Relaxed structures: Pnma BiCuS2(001) on Fd-3m Ge(100)

2 cells of BiCuS2(001) on 3 of Ge(100), with [010] along [011]; the film is strained by +2.8% and −2.9% in the plane and −0.4% along its normal. The learned potential PET-MAD placed the film on the substrate, for up to three pairs of terminations. DFT then relaxed up to 6 Å on each side of the interface, with the rest of the substrate held and the rest of the film rigid, and the same atoms of each slab alone.

The strained slab of Pnma BiCuS2(001) alone (16 Bi, 16 Cu and 32 S atoms), relaxed in r2SCAN+rVV10:
64
Lattice="4.0008 0 0 0 12.0024 0 0 0 40.32" pbc="T T F"
S 1.028 5.923 6.689
S 1.028 11.924 6.689
Cu 1.028 3.803 7.371
Cu 1.028 9.805 7.371
S 3.028 2.923 7.853
S 3.028 8.924 7.853
Bi 3.029 0.404 8.363
Bi 3.029 6.405 8.363
Bi 1.025 3.634 10.345
Bi 1.025 9.635 10.345
S 1.026 1.128 10.793
S 1.026 7.129 10.793
Cu 3.028 0.51 11.849
Cu 3.028 6.511 11.849
S 3.025 4.246 11.977
S 3.025 10.248 11.977
S 3.026 1.244 14.016
S 3.026 7.245 14.016
Cu 3.026 3.51 14.141
Cu 3.026 9.511 14.141
S 1.025 4.162 15.167
S 1.025 10.163 15.167
Bi 1.028 0.671 15.691
Bi 1.028 6.672 15.691
Bi 3.031 3.394 17.473
Bi 3.031 9.395 17.473
S 3.025 5.904 17.993
S 3.025 11.905 17.993
Cu 1.025 0.558 19.017
Cu 1.025 6.559 19.017
S 1.029 2.822 19.146
S 1.029 8.823 19.146
S 1.027 5.823 21.179
S 1.027 11.824 21.179
Cu 1.027 3.557 21.31
Cu 1.027 9.558 21.31
S 3.028 2.906 22.332
S 3.028 8.907 22.332
Bi 3.023 0.395 22.852
Bi 3.023 6.396 22.852
Bi 1.022 3.676 24.629
Bi 1.022 9.677 24.629
S 1.028 1.166 25.154
S 1.028 7.167 25.154
Cu 3.028 0.51 26.176
Cu 3.028 6.511 26.176
S 3.025 4.246 26.305
S 3.025 10.248 26.305
S 3.026 1.244 28.344
S 3.026 7.245 28.344
Cu 3.026 3.51 28.469
Cu 3.026 9.511 28.469
S 1.026 4.122 29.499
S 1.026 10.124 29.499
Bi 1.023 0.626 29.969
Bi 1.023 6.628 29.969
Bi 3.031 3.407 31.969
Bi 3.031 9.408 31.969
S 3.029 5.914 32.467
S 3.029 11.915 32.467
Cu 1.03 0.808 32.934
Cu 1.03 6.809 32.934
S 1.029 2.916 33.639
S 1.029 8.917 33.639
